Relaxed structures: Fm-3m LaMg3(111) on Fm-3m TiC(100)

6 cells of LaMg3(111) on 15 of TiC(100), with [1-21] along [011]; the film is strained by +0.3% and −3.5% in the plane and +1.2% along its normal. The learned potential PET-MAD placed the film on the substrate, for up to three pairs of terminations. DFT then relaxed up to 6 Å on each side of the interface, with the rest of the substrate held and the rest of the film rigid, and the same atoms of each slab alone.

The interface (90 C, 18 La, 54 Mg and 90 Ti atoms), relaxed in r2SCAN+rVV10:
252
Lattice="9.1767 0 0 0 15.2945 0 0 0 38.4" pbc="T T F"
C -0.001 0 6.985
C 3.058 0 6.985
C 6.117 0 6.985
C -0.001 3.059 6.985
C 3.058 3.059 6.985
C 6.117 3.059 6.985
C -0.001 6.118 6.985
C 3.058 6.118 6.985
C 6.117 6.118 6.985
C -0.001 9.177 6.985
C 3.058 9.177 6.985
C 6.117 9.177 6.985
C -0.001 12.236 6.985
C 3.058 12.236 6.985
C 6.117 12.236 6.985
Ti 1.528 1.53 7.086
Ti 4.587 1.53 7.086
Ti 7.646 1.53 7.086
Ti 1.528 4.589 7.086
Ti 4.587 4.589 7.086
Ti 7.646 4.589 7.086
Ti 1.528 7.648 7.086
Ti 4.587 7.648 7.086
Ti 7.646 7.648 7.086
Ti 1.528 10.707 7.086
Ti 4.587 10.707 7.086
Ti 7.646 10.707 7.086
Ti 1.528 13.766 7.086
Ti 4.587 13.766 7.086
Ti 7.646 13.766 7.086
Ti 3.058 0.002 9.175
Ti 6.117 0.002 9.175
Ti 9.176 0.002 9.175
C 1.528 1.529 9.158
C 4.587 1.529 9.158
C 7.645 1.529 9.158
Ti 3.058 3.061 9.175
Ti 6.117 3.061 9.175
Ti 9.176 3.061 9.175
C 1.528 4.588 9.158
C 4.587 4.588 9.158
C 7.645 4.588 9.158
Ti 3.058 6.12 9.175
Ti 6.117 6.12 9.175
Ti 9.176 6.12 9.175
C 1.528 7.647 9.158
C 4.587 7.647 9.158
C 7.645 7.647 9.158
Ti 3.058 9.178 9.175
Ti 6.117 9.178 9.175
Ti 9.176 9.178 9.175
C 1.528 10.706 9.158
C 4.587 10.706 9.158
C 7.645 10.706 9.158
Ti 3.058 12.237 9.175
Ti 6.117 12.237 9.175
Ti 9.176 12.237 9.175
C 1.528 13.764 9.158
C 4.587 13.764 9.158
C 7.645 13.764 9.158
C 0 -0.001 11.312
C 3.058 -0.001 11.312
C 6.117 -0.001 11.312
Ti 1.528 1.532 11.319
Ti 4.587 1.532 11.319
Ti 7.646 1.532 11.319
C 0 3.058 11.312
C 3.058 3.058 11.312
C 6.117 3.058 11.312
Ti 1.528 4.591 11.319
Ti 4.587 4.591 11.319
Ti 7.646 4.591 11.319
C 0 6.117 11.312
C 3.058 6.117 11.312
C 6.117 6.117 11.312
Ti 1.528 7.649 11.319
Ti 4.587 7.649 11.319
Ti 7.646 7.649 11.319
C 0 9.176 11.312
C 3.058 9.176 11.312
C 6.117 9.176 11.312
Ti 1.528 10.708 11.319
Ti 4.587 10.708 11.319
Ti 7.646 10.708 11.319
C 0 12.235 11.312
C 3.058 12.235 11.312
C 6.117 12.235 11.312
Ti 1.528 13.767 11.319
Ti 4.587 13.767 11.319
Ti 7.646 13.767 11.319
Ti 3.055 -0.002 13.459
C 1.524 1.526 13.489
C 4.587 1.527 13.48
C 7.645 1.527 13.486
Ti 3.056 3.058 13.457
Ti 6.12 3.055 13.467
Ti 9.171 3.055 13.473
C 1.525 4.587 13.486
C 4.588 4.587 13.471
C 7.649 4.586 13.492
Ti 3.058 6.115 13.458
Ti 6.123 6.117 13.464
Ti 9.171 6.115 13.467
C 1.524 7.646 13.487
C 4.593 7.649 13.483
C 7.649 7.649 13.495
Ti 3.058 9.178 13.46
Ti 6.122 9.177 13.472
Ti 9.172 9.176 13.472
C 1.523 10.703 13.491
C 4.587 10.704 13.488
C 7.647 10.703 13.502
Ti 3.055 12.234 13.463
Ti 6.12 12.231 13.472
Ti 9.172 12.231 13.472
C 1.522 13.761 13.485
C 4.587 13.76 13.481
C 7.645 13.76 13.494
Ti 6.117 15.291 13.469
Ti 9.169 15.288 13.466
Ti 1.516 1.527 15.592
Ti 4.589 1.524 15.59
Ti 7.643 1.525 15.618
C 6.123 3.049 15.649
C 3.043 3.058 15.636
Ti 1.511 4.581 15.598
Ti 4.596 4.585 15.581
Ti 7.657 4.575 15.617
C 3.058 6.12 15.626
C 6.128 6.12 15.648
Ti 1.521 7.638 15.588
Ti 4.601 7.651 15.588
Ti 7.648 7.654 15.618
C 3.058 9.166 15.633
Ti 1.516 10.7 15.606
Ti 4.592 10.7 15.601
Ti 7.653 10.697 15.636
C 3.049 12.233 15.64
Ti 7.636 13.748 15.616
Ti 1.514 13.758 15.6
Ti 4.592 13.759 15.592
C 3.053 15.292 15.626
C 0.005 3.047 15.69
C 9.169 6.11 15.669
C 6.122 9.182 15.689
C 9.175 9.169 15.687
C 6.117 12.223 15.672
C 9.172 12.225 15.689
C 6.112 15.286 15.663
C 9.161 15.289 15.652
Ti 3.042 3.086 17.648
Ti 3.065 6.122 17.643
Ti 3.063 9.156 17.643
Ti 3.056 15.284 17.642
Ti 6.118 3.041 17.701
C 4.583 4.579 17.722
Ti 6.127 6.117 17.68
Ti 9.168 6.109 17.72
Ti 3.05 12.242 17.662
Ti 6.082 12.211 17.726
Ti 6.084 15.284 17.728
Ti 9.138 15.28 17.677
Ti 0.016 3.027 17.801
Ti 0.038 9.13 17.762
Ti 6.088 9.2 17.775
Ti 0.025 12.235 17.765
C 4.582 13.745 17.816
C 4.572 1.526 17.859
C 7.636 1.517 17.854
C 1.536 4.597 17.926
C 7.642 4.574 17.887
C 1.548 7.612 17.88
C 4.597 7.648 17.852
C 1.543 10.685 17.923
C 4.538 10.702 17.863
C 1.526 13.775 17.875
C 7.629 13.76 17.941
C 1.551 1.486 17.971
C 7.651 7.636 17.968
C 7.65 10.718 17.971
Mg 4.796 4.716 19.776
Mg 4.094 7.668 20.015
Mg 4.249 13.626 19.98
Mg 7.411 1.425 20.084
Mg 7.62 4.325 20.147
Mg 8.303 10.494 20.107
La 3.825 1.766 20.265
La 1.349 14.959 20.325
La 2.446 10.605 20.361
La 1.692 5.291 20.47
La 7.37 13.391 20.509
La 7.301 7.568 20.573
Mg 5.582 10.435 21.814
Mg 0.479 2.639 21.998
Mg 0.946 8.159 22.059
Mg 5.475 0.062 22.222
Mg 0.746 12.587 22.249
Mg 5.239 5.41 22.271
Mg 3.806 12.906 23.03
Mg 3.855 8.005 23.108
Mg 8.417 0.149 23.247
Mg 8.425 5.386 23.159
Mg 8.308 10.353 23.244
Mg 6.773 2.788 23.363
Mg 3.705 2.896 23.394
Mg 2.304 0.222 23.712
Mg 2.255 5.422 23.95
Mg 6.817 7.873 23.998
Mg 2.25 10.441 23.973
Mg 6.829 12.976 23.959
La 5.267 0.265 25.305
La 0.678 2.814 25.305
La 5.267 5.363 25.305
La 0.678 7.912 25.305
La 5.267 10.461 25.305
La 0.678 13.011 25.305
Mg 8.294 0.265 26.429
Mg 3.706 2.814 26.429
Mg 8.294 5.363 26.429
Mg 3.706 7.912 26.429
Mg 8.294 10.461 26.429
Mg 3.706 13.01 26.429
Mg 2.183 0.261 27.484
Mg 6.771 2.81 27.484
Mg 2.183 5.359 27.484
Mg 6.771 7.908 27.484
Mg 2.183 10.457 27.484
Mg 6.771 13.006 27.484
Mg 5.249 0.264 28.454
Mg 0.661 2.813 28.454
Mg 5.249 5.362 28.454
Mg 0.661 7.912 28.454
Mg 5.249 10.46 28.454
Mg 0.661 13.01 28.454
La 8.26 0.265 29.707
La 3.672 2.814 29.707
La 8.26 5.363 29.707
La 3.672 7.912 29.707
La 8.26 10.461 29.707
La 3.672 13.01 29.707
Mg 2.1 0.262 30.901
Mg 6.688 2.811 30.901
Mg 2.1 5.36 30.901
Mg 6.688 7.909 30.901
Mg 2.1 10.458 30.901
Mg 6.688 13.007 30.901
Mg 5.136 0.26 31.463
Mg 0.547 2.809 31.463
Mg 5.136 5.359 31.463
Mg 0.547 7.908 31.463
Mg 5.136 10.457 31.463
Mg 0.547 13.006 31.463

The strained slab of Fm-3m LaMg3(111) alone (18 La and 54 Mg atoms), relaxed in r2SCAN+rVV10:
72
Lattice="9.1767 0 0 0 15.2945 0 0 0 25.6" pbc="T T F"
Mg 5.24 4.795 6.628
La 0.274 0.507 7.292
Mg 3.858 7.752 7.324
Mg 8.253 4.423 7.451
La 2.942 1.975 7.563
Mg 8.404 10.451 7.668
Mg 3.101 13.969 7.913
Mg 6.478 2.125 8.095
La 6.949 7.545 8.259
La 2.47 10.57 8.345
La 6.558 13.14 8.325
La 2.309 5.175 8.441
Mg 0.841 7.953 9.404
Mg 0.529 13.015 9.406
Mg 5.482 4.915 9.538
Mg 5.516 10.223 9.464
Mg 5 0.266 9.648
Mg 0.323 2.745 9.579
Mg 3.822 7.76 10.545
Mg 8.109 0.135 10.609
Mg 2.056 0.215 10.635
Mg 8.429 5.367 10.65
Mg 8.397 10.386 10.692
Mg 3.801 12.804 10.686
Mg 3.716 2.808 10.801
Mg 6.81 2.739 11.336
Mg 6.814 7.817 11.558
Mg 2.228 10.333 11.601
Mg 6.805 12.9 11.602
Mg 2.232 5.295 11.678
La 5.243 0.168 12.762
La 0.655 2.717 12.762
La 5.243 5.266 12.762
La 0.655 7.816 12.762
La 5.243 10.365 12.762
La 0.655 12.914 12.762
Mg 8.271 0.168 13.886
Mg 3.683 2.717 13.886
Mg 8.271 5.266 13.886
Mg 3.683 7.815 13.886
Mg 8.271 10.364 13.886
Mg 3.683 12.913 13.886
Mg 2.159 0.164 14.941
Mg 6.747 2.713 14.941
Mg 2.159 5.262 14.941
Mg 6.747 7.811 14.941
Mg 2.159 10.361 14.941
Mg 6.747 12.909 14.941
Mg 5.226 0.168 15.911
Mg 0.637 2.717 15.911
Mg 5.226 5.266 15.911
Mg 0.637 7.815 15.911
Mg 5.226 10.364 15.911
Mg 0.637 12.913 15.911
La 8.237 0.168 17.164
La 3.648 2.717 17.164
La 8.237 5.266 17.164
La 3.648 7.816 17.164
La 8.237 10.364 17.164
La 3.648 12.914 17.164
Mg 2.077 0.165 18.358
Mg 6.665 2.714 18.358
Mg 2.077 5.263 18.358
Mg 6.665 7.812 18.358
Mg 2.077 10.361 18.358
Mg 6.665 12.91 18.358
Mg 5.112 0.164 18.92
Mg 0.524 2.713 18.92
Mg 5.112 5.262 18.92
Mg 0.524 7.811 18.92
Mg 5.112 10.36 18.92
Mg 0.524 12.909 18.92

The interface (90 C, 18 La, 54 Mg and 90 Ti atoms), relaxed in r2SCAN+rVV10:
252
Lattice="9.1767 0 0 0 15.2945 0 0 0 38.4" pbc="T T F"
C -0.001 0 6.821
C 3.058 0 6.821
C 6.117 0 6.821
C -0.001 3.059 6.821
C 3.058 3.059 6.821
C 6.117 3.059 6.821
C -0.001 6.118 6.821
C 3.058 6.118 6.821
C 6.117 6.118 6.821
C -0.001 9.177 6.821
C 3.058 9.177 6.821
C 6.117 9.177 6.821
C -0.001 12.236 6.821
C 3.058 12.236 6.821
C 6.117 12.236 6.821
Ti 1.528 1.53 6.922
Ti 4.587 1.53 6.922
Ti 7.646 1.53 6.922
Ti 1.528 4.589 6.922
Ti 4.587 4.589 6.922
Ti 7.646 4.589 6.922
Ti 1.528 7.648 6.922
Ti 4.587 7.648 6.922
Ti 7.646 7.648 6.922
Ti 1.528 10.707 6.922
Ti 4.587 10.707 6.922
Ti 7.646 10.707 6.922
Ti 1.528 13.766 6.922
Ti 4.587 13.766 6.922
Ti 7.646 13.766 6.922
Ti 3.058 0.002 9.011
Ti 6.117 0.002 9.011
Ti 9.176 0.002 9.011
C 1.528 1.529 8.995
C 4.587 1.529 8.995
C 7.645 1.529 8.995
Ti 3.058 3.061 9.011
Ti 6.117 3.061 9.011
Ti 9.176 3.061 9.011
C 1.528 4.588 8.995
C 4.587 4.588 8.995
C 7.645 4.588 8.995
Ti 3.058 6.12 9.011
Ti 6.117 6.12 9.011
Ti 9.176 6.12 9.011
C 1.528 7.647 8.995
C 4.587 7.647 8.995
C 7.645 7.647 8.995
Ti 3.058 9.178 9.011
Ti 6.117 9.178 9.011
Ti 9.176 9.178 9.011
C 1.528 10.706 8.995
C 4.587 10.706 8.995
C 7.645 10.706 8.995
Ti 3.058 12.237 9.011
Ti 6.117 12.237 9.011
Ti 9.176 12.237 9.011
C 1.528 13.764 8.995
C 4.587 13.764 8.995
C 7.645 13.764 8.995
C 0 -0.001 11.148
C 3.058 -0.001 11.148
C 6.117 -0.001 11.148
C 0 3.058 11.148
C 3.058 3.058 11.148
C 6.117 3.058 11.148
C 0 6.117 11.148
C 3.058 6.117 11.148
C 6.117 6.117 11.148
C 0 9.176 11.148
C 3.058 9.176 11.148
C 6.117 9.176 11.148
C 0 12.235 11.148
C 3.058 12.235 11.148
C 6.117 12.235 11.148
Ti 1.528 1.532 11.156
Ti 4.587 1.532 11.156
Ti 7.646 1.532 11.156
Ti 1.528 4.591 11.156
Ti 4.587 4.591 11.156
Ti 7.646 4.591 11.156
Ti 1.528 7.649 11.156
Ti 4.587 7.649 11.156
Ti 7.646 7.649 11.156
Ti 1.528 10.708 11.156
Ti 4.587 10.708 11.156
Ti 7.646 10.708 11.156
Ti 1.528 13.767 11.156
Ti 4.587 13.767 11.156
Ti 7.646 13.767 11.156
Ti 3.057 0 13.303
Ti 6.116 0 13.305
Ti 9.174 0 13.305
C 1.526 1.53 13.317
C 4.587 1.53 13.327
C 7.646 1.529 13.324
Ti -0.001 3.056 13.301
Ti 3.059 3.059 13.304
Ti 6.118 3.059 13.305
C 1.53 4.587 13.322
C 4.59 4.589 13.321
C 7.646 4.588 13.327
Ti 3.063 6.118 13.303
Ti 6.117 6.118 13.303
Ti 9.175 6.119 13.303
C 1.53 7.648 13.321
C 4.59 7.647 13.32
C 7.646 7.649 13.324
Ti -0.001 9.178 13.302
Ti 3.057 9.177 13.303
Ti 6.117 9.176 13.306
C 1.526 10.705 13.318
C 4.585 10.708 13.326
C 7.647 10.708 13.324
Ti 3.056 12.237 13.303
Ti 6.116 12.238 13.303
Ti 9.174 12.235 13.306
C 1.527 13.765 13.324
C 4.587 13.765 13.313
C 7.645 13.766 13.327
Ti 1.526 1.527 15.438
Ti 4.587 1.531 15.442
Ti 7.643 1.527 15.445
Ti 1.531 4.59 15.432
Ti 4.595 4.584 15.445
Ti 7.65 4.585 15.437
Ti 1.531 7.64 15.437
Ti 4.592 7.649 15.446
Ti 7.648 7.647 15.442
Ti 1.523 10.709 15.441
Ti 4.587 10.706 15.438
Ti 7.641 10.71 15.442
Ti 1.52 13.764 15.443
Ti 4.585 13.767 15.438
Ti 7.647 13.765 15.444
C 3.054 0.002 15.488
C 6.119 0.003 15.497
C 3.062 3.057 15.491
C 6.121 3.055 15.503
C 9.171 3.06 15.489
C 3.064 6.116 15.491
C 6.127 6.116 15.503
C 9.175 6.115 15.487
C 3.06 9.177 15.492
C 6.118 9.184 15.496
C 9.171 9.173 15.493
C 3.052 12.234 15.489
C 6.118 12.234 15.495
C 9.168 12.24 15.503
C 9.169 15.289 15.502
Ti 3.051 0.001 17.533
Ti 6.114 0.001 17.547
Ti 0.008 3.068 17.53
Ti 3.048 3.066 17.541
Ti 0.005 6.102 17.539
Ti 3.074 6.101 17.544
Ti 6.134 6.124 17.548
Ti 3.053 9.176 17.536
Ti 9.17 9.168 17.529
Ti 3.05 12.235 17.535
Ti 6.112 12.24 17.543
C 1.521 1.541 17.631
Ti 6.126 3.045 17.562
C 4.601 7.653 17.647
Ti 6.121 9.191 17.555
C 1.517 10.694 17.635
Ti 9.164 12.237 17.57
C 4.589 13.765 17.599
Ti 9.164 15.287 17.561
C 4.572 1.521 17.729
C 7.638 1.525 17.721
C 1.534 4.584 17.671
C 4.596 4.585 17.658
C 1.535 7.634 17.662
C 7.648 7.652 17.704
C 4.569 10.717 17.724
C 7.637 10.713 17.715
C 1.531 13.765 17.704
C 7.644 13.766 17.743
C 7.667 4.585 17.753
Mg 1.314 1.536 19.735
Mg 4.699 13.777 19.696
Mg 4.828 4.447 19.782
Mg 1.5 7.269 19.782
Mg 4.723 7.863 19.785
Mg 1.336 10.611 19.759
Mg 1.686 13.738 19.95
Mg 4.347 1.43 20.028
Mg 7.405 1.568 19.985
Mg 8.13 4.567 20.024
Mg 7.772 7.785 19.963
Mg 7.425 10.787 19.973
Mg 4.347 10.852 20.018
Mg 7.817 13.82 20.074
Mg 3.456 6.143 21.525
Mg 2.114 3.567 21.693
Mg 6.442 6.148 21.957
Mg 2.412 8.948 22.011
La 0.52 0.812 22.746
La 0.55 11.631 22.744
La 5.537 9.089 22.849
La 5.18 13.899 22.805
La 5.296 3.346 22.857
La 0.466 6.305 22.912
Mg 8.335 3.61 23.965
Mg 3.497 1.104 24.085
Mg 8.419 8.927 24.081
Mg 3.573 11.306 24.06
Mg 3.793 6.299 24.185
Mg 8.074 13.864 24.167
Mg 6.729 1.144 25.115
Mg 2.14 3.693 25.115
Mg 6.729 6.242 25.115
Mg 2.14 8.791 25.115
Mg 6.729 11.34 25.115
Mg 2.14 13.889 25.115
Mg 0.642 1.145 26.172
Mg 5.231 3.694 26.172
Mg 0.642 6.243 26.172
Mg 5.231 8.792 26.172
Mg 0.642 11.341 26.172
Mg 5.231 13.89 26.172
La 3.645 1.146 27.244
La 8.233 3.695 27.244
La 3.645 6.244 27.244
La 8.233 8.793 27.244
La 3.645 11.342 27.244
La 8.233 13.891 27.244
Mg 6.66 1.145 28.441
Mg 2.072 3.694 28.441
Mg 6.66 6.243 28.441
Mg 2.072 8.792 28.441
Mg 6.66 11.341 28.441
Mg 2.072 13.89 28.441
Mg 0.547 1.141 29.473
Mg 5.135 3.69 29.473
Mg 0.547 6.239 29.473
Mg 5.135 8.788 29.473
Mg 0.547 11.337 29.473
Mg 5.135 13.886 29.473
Mg 3.604 1.144 30.395
Mg 8.192 3.693 30.395
Mg 3.604 6.242 30.395
Mg 8.192 8.792 30.395
Mg 3.604 11.341 30.395
Mg 8.192 13.89 30.395
La 6.623 1.143 31.665
La 2.035 3.693 31.665
La 6.623 6.242 31.665
La 2.035 8.791 31.665
La 6.623 11.34 31.665
La 2.035 13.889 31.665

The strained slab of Fm-3m LaMg3(111) alone (18 La and 54 Mg atoms), relaxed in r2SCAN+rVV10:
72
Lattice="9.1767 0 0 0 15.2945 0 0 0 25.6" pbc="T T F"
Mg 0.693 1.119 6.892
Mg 5.277 3.667 6.891
Mg 0.694 6.214 6.891
Mg 5.279 8.769 6.891
Mg 0.692 11.317 6.892
Mg 5.28 13.862 6.892
Mg 3.741 1.119 8.078
Mg 8.331 3.667 8.078
Mg 3.741 6.216 8.077
Mg 8.33 8.767 8.077
Mg 3.742 11.315 8.079
Mg 8.33 13.863 8.079
Mg 6.796 1.118 8.345
Mg 6.797 6.217 8.339
Mg 2.208 8.766 8.345
Mg 2.209 3.667 8.361
Mg 6.796 11.315 8.358
Mg 2.208 13.864 8.351
La 0.661 1.117 9.945
La 5.257 3.669 9.944
La 0.661 6.22 9.944
La 5.252 8.763 9.944
La 0.666 11.314 9.945
La 5.252 13.867 9.945
Mg 3.67 1.122 11.158
Mg 8.262 3.669 11.16
Mg 3.67 6.215 11.159
Mg 8.258 8.769 11.159
Mg 3.674 11.315 11.159
Mg 8.259 13.863 11.16
Mg 6.727 1.119 12.183
Mg 2.139 3.668 12.183
Mg 6.727 6.217 12.183
Mg 2.139 8.766 12.183
Mg 6.727 11.315 12.183
Mg 2.139 13.864 12.183
Mg 0.64 1.12 13.24
Mg 5.229 3.669 13.24
Mg 0.64 6.218 13.24
Mg 5.229 8.767 13.24
Mg 0.64 11.316 13.24
Mg 5.229 13.866 13.24
La 3.643 1.121 14.312
La 8.231 3.671 14.312
La 3.643 6.22 14.312
La 8.231 8.769 14.312
La 3.643 11.318 14.312
La 8.231 13.867 14.312
Mg 6.659 1.12 15.509
Mg 2.07 3.67 15.509
Mg 6.659 6.219 15.509
Mg 2.07 8.768 15.509
Mg 6.659 11.317 15.509
Mg 2.07 13.866 15.509
Mg 0.545 1.116 16.541
Mg 5.133 3.665 16.541
Mg 0.545 6.214 16.541
Mg 5.133 8.763 16.541
Mg 0.545 11.312 16.541
Mg 5.133 13.861 16.541
Mg 3.602 1.12 17.463
Mg 8.191 3.669 17.463
Mg 3.602 6.218 17.463
Mg 8.191 8.767 17.463
Mg 3.602 11.316 17.463
Mg 8.191 13.865 17.463
La 6.621 1.119 18.733
La 2.033 3.668 18.733
La 6.621 6.217 18.733
La 2.033 8.766 18.733
La 6.621 11.315 18.733
La 2.033 13.864 18.733

The interface (90 C, 18 La, 54 Mg and 90 Ti atoms), relaxed in r2SCAN+rVV10:
252
Lattice="9.1767 0 0 0 15.2945 0 0 0 38.4" pbc="T T F"
C -0.001 0 6.503
C 3.058 0 6.503
C 6.117 0 6.503
C -0.001 3.059 6.503
C 3.058 3.059 6.503
C 6.117 3.059 6.503
C -0.001 6.118 6.503
C 3.058 6.118 6.503
C 6.117 6.118 6.503
C -0.001 9.177 6.503
C 3.058 9.177 6.503
C 6.117 9.177 6.503
C -0.001 12.236 6.503
C 3.058 12.236 6.503
C 6.117 12.236 6.503
Ti 1.528 1.53 6.603
Ti 4.587 1.53 6.603
Ti 7.646 1.53 6.603
Ti 1.528 4.589 6.603
Ti 4.587 4.589 6.603
Ti 7.646 4.589 6.603
Ti 1.528 7.648 6.603
Ti 4.587 7.648 6.603
Ti 7.646 7.648 6.603
Ti 1.528 10.707 6.603
Ti 4.587 10.707 6.603
Ti 7.646 10.707 6.603
Ti 1.528 13.766 6.603
Ti 4.587 13.766 6.603
Ti 7.646 13.766 6.603
Ti 3.058 0.002 8.692
Ti 6.117 0.002 8.692
Ti 9.176 0.002 8.692
C 1.528 1.529 8.676
C 4.587 1.529 8.676
C 7.645 1.529 8.676
Ti 3.058 3.061 8.692
Ti 6.117 3.061 8.692
Ti 9.176 3.061 8.692
C 1.528 4.588 8.676
C 4.587 4.588 8.676
C 7.645 4.588 8.676
Ti 3.058 6.12 8.692
Ti 6.117 6.12 8.692
Ti 9.176 6.12 8.692
C 1.528 7.647 8.676
C 4.587 7.647 8.676
C 7.645 7.647 8.676
Ti 3.058 9.178 8.692
Ti 6.117 9.178 8.692
Ti 9.176 9.178 8.692
C 1.528 10.706 8.676
C 4.587 10.706 8.676
C 7.645 10.706 8.676
Ti 3.058 12.237 8.692
Ti 6.117 12.237 8.692
Ti 9.176 12.237 8.692
C 1.528 13.764 8.676
C 4.587 13.764 8.676
C 7.645 13.764 8.676
C 0 -0.001 10.829
C 3.058 -0.001 10.829
C 6.117 -0.001 10.829
Ti 1.528 1.532 10.837
Ti 4.587 1.532 10.837
Ti 7.646 1.532 10.837
C 0 3.058 10.829
C 3.058 3.058 10.829
C 6.117 3.058 10.829
Ti 1.528 4.591 10.837
Ti 4.587 4.591 10.837
Ti 7.646 4.591 10.837
C 0 6.117 10.829
C 3.058 6.117 10.829
C 6.117 6.117 10.829
Ti 1.528 7.649 10.837
Ti 4.587 7.649 10.837
Ti 7.646 7.649 10.837
C 0 9.176 10.829
C 3.058 9.176 10.829
C 6.117 9.176 10.829
Ti 1.528 10.708 10.837
Ti 4.587 10.708 10.837
Ti 7.646 10.708 10.837
C 0 12.235 10.829
C 3.058 12.235 10.829
C 6.117 12.235 10.829
Ti 1.528 13.767 10.837
Ti 4.587 13.767 10.837
Ti 7.646 13.767 10.837
Ti 3.053 0 12.973
Ti 6.126 -0.001 12.983
Ti 9.174 0 12.99
C 1.526 1.53 13.008
C 4.59 1.53 12.997
C 7.65 1.531 13.01
Ti 0.002 3.058 12.993
Ti 3.052 3.059 12.98
Ti 6.125 3.059 12.971
C 1.526 4.589 13.008
C 4.588 4.59 12.996
C 7.652 4.589 13.01
Ti -0.001 6.118 12.987
Ti 3.055 6.118 12.975
Ti 6.125 6.12 12.982
C 1.524 7.649 13.01
C 4.592 7.649 12.997
C 7.65 7.649 13.012
Ti 3.055 9.178 12.979
Ti 6.123 9.177 12.981
Ti 9.176 9.178 12.988
C 1.526 10.707 13.011
C 4.588 10.707 13.001
C 7.652 10.707 13.013
Ti 0 12.236 12.991
Ti 3.055 12.236 12.98
Ti 6.123 12.236 12.978
C 1.525 13.766 13.009
C 4.591 13.764 12.997
C 7.649 13.765 13.011
Ti 1.522 1.535 15.131
Ti 4.591 1.528 15.088
Ti 7.653 1.525 15.137
C 6.115 3.062 15.131
Ti 1.525 4.581 15.132
Ti 4.584 4.591 15.089
Ti 7.659 4.591 15.128
C 3.06 6.122 15.137
Ti 1.52 7.649 15.118
Ti 4.605 7.648 15.098
Ti 7.649 7.647 15.136
Ti 1.527 10.71 15.132
Ti 4.58 10.706 15.099
Ti 7.658 10.706 15.132
Ti 1.52 13.761 15.125
Ti 4.601 13.767 15.094
Ti 7.65 13.77 15.14
C 3.066 15.293 15.126
C 6.123 0.003 15.184
C 9.167 0.001 15.202
C 0.011 3.058 15.208
C 3.055 3.057 15.175
C 6.123 6.114 15.176
C 9.172 6.117 15.204
C 0.002 9.177 15.209
C 3.057 9.174 15.158
C 6.122 9.182 15.17
C 0.007 12.238 15.211
C 3.056 12.239 15.171
C 6.119 12.231 15.154
Ti 6.09 3.079 17.114
Ti 3.091 6.138 17.133
Ti 3.088 15.283 17.109
Ti 3.086 3.048 17.233
Ti 6.089 6.087 17.239
Ti 3.09 9.142 17.177
Ti 6.087 9.204 17.209
Ti 6.088 12.209 17.162
Ti 3.088 12.271 17.215
Ti 6.09 0.016 17.269
Ti 9.152 -0.001 17.264
Ti 0.032 3.059 17.295
Ti 9.166 6.115 17.264
C 4.599 7.647 17.343
Ti 0.003 9.176 17.276
Ti 0.019 12.24 17.289
C 1.556 1.497 17.426
C 4.59 1.539 17.377
C 7.629 1.558 17.44
C 1.547 4.605 17.439
C 4.574 4.589 17.356
C 7.629 4.557 17.419
C 1.563 7.63 17.416
C 4.569 10.706 17.374
C 7.632 10.717 17.417
C 1.563 13.806 17.405
C 4.6 13.762 17.357
C 7.638 7.647 17.467
C 1.543 10.704 17.461
C 7.635 13.753 17.451
La 2.143 0.417 19.781
La 6.991 2.591 19.791
La 2.117 5.272 19.827
La 7.204 7.825 19.907
La 2.087 10.472 19.867
La 7.091 13.183 19.858
Mg 5.35 5.317 21.23
Mg 5.337 10.453 21.2
Mg 5.242 0.231 21.26
Mg 0.808 13.062 21.334
Mg 0.692 2.829 21.364
Mg 0.849 7.885 21.404
Mg 8.395 0.256 22.276
Mg 3.795 2.811 22.288
Mg 8.411 5.376 22.309
Mg 3.857 7.898 22.312
Mg 8.429 10.454 22.296
Mg 3.816 12.984 22.314
Mg 2.294 0.257 23.169
Mg 6.897 2.802 23.172
Mg 2.299 5.36 23.205
Mg 6.908 7.905 23.24
Mg 2.292 10.443 23.218
Mg 6.901 13.011 23.206
La 5.335 5.356 24.438
La 5.335 10.456 24.411
La 5.333 0.256 24.453
La 0.749 2.809 24.495
La 0.737 7.913 24.5
La 0.738 12.992 24.477
Mg 8.334 0.258 25.628
Mg 3.745 2.807 25.628
Mg 8.334 5.356 25.628
Mg 3.745 7.905 25.628
Mg 8.334 10.454 25.628
Mg 3.745 13.003 25.628
Mg 2.247 0.256 26.684
Mg 6.836 2.805 26.684
Mg 2.247 5.354 26.684
Mg 6.836 7.904 26.684
Mg 2.247 10.453 26.684
Mg 6.836 13.002 26.684
Mg 5.304 0.26 27.646
Mg 0.715 2.809 27.646
Mg 5.304 5.358 27.646
Mg 0.715 7.907 27.646
Mg 5.304 10.456 27.646
Mg 0.715 13.005 27.646
La 8.314 0.262 28.89
La 3.726 2.811 28.89
La 8.314 5.36 28.89
La 3.726 7.909 28.89
La 8.314 10.458 28.89
La 3.726 13.007 28.89
Mg 2.176 0.256 30.476
Mg 6.764 2.805 30.476
Mg 2.176 5.354 30.476
Mg 6.764 7.904 30.476
Mg 2.176 10.453 30.476
Mg 6.764 13.002 30.476
Mg 5.22 0.255 30.723
Mg 0.632 2.804 30.723
Mg 5.22 5.354 30.723
Mg 0.632 7.903 30.723
Mg 5.22 10.452 30.723
Mg 0.632 13.001 30.723
Mg 8.264 0.257 31.977
Mg 3.676 2.806 31.977
Mg 8.264 5.355 31.977
Mg 3.676 7.904 31.977
Mg 8.264 10.453 31.977
Mg 3.676 13.002 31.977
